Relaxed structures: Pm-3m NbIr3(111) on R-3m MgB9N(0001)

1 cell of NbIr3(111) on 1 of MgB9N(0001), with [01-1] along [1-210]; the film is strained by −0.4% and −0.4% in the plane and +0.3% along its normal. The learned potential PET-MAD placed the film on the substrate, for up to three pairs of terminations. DFT then relaxed up to 6 Å on each side of the interface, with the rest of the substrate held and the rest of the film rigid, and the same atoms of each slab alone.

The strained slab of Pm-3m NbIr3(111) alone (18 Ir and 6 Nb atoms), relaxed in r2SCAN+rVV10:
24
Lattice="5.4759 0 0 -2.7379 4.7423 0 0 0 25.6" pbc="T T F"
Ir 2.73 0.029 7.229
Nb 5.458 0.007 7.232
Ir 1.396 2.352 7.228
Ir 4.074 2.359 7.229
Nb 2.74 1.576 9.341
Ir 0.001 1.571 9.422
Ir -1.373 3.951 9.424
Ir 1.375 3.95 9.422
Ir 1.364 0.788 11.663
Ir 4.102 0.79 11.661
Nb -0.005 3.161 11.694
Ir 2.734 3.162 11.662
Ir 1.37 2.368 13.912
Ir 4.108 2.366 13.911
Ir 0 4.74 13.912
Nb 2.739 4.739 13.912
Ir -0.001 1.58 16.167
Nb 2.736 1.575 16.217
Ir -1.366 3.946 16.168
Ir 1.368 3.945 16.169
Ir 1.401 0.802 18.344
Ir 4.08 0.804 18.345
Ir 2.744 3.122 18.346
Nb 0.004 3.16 18.368
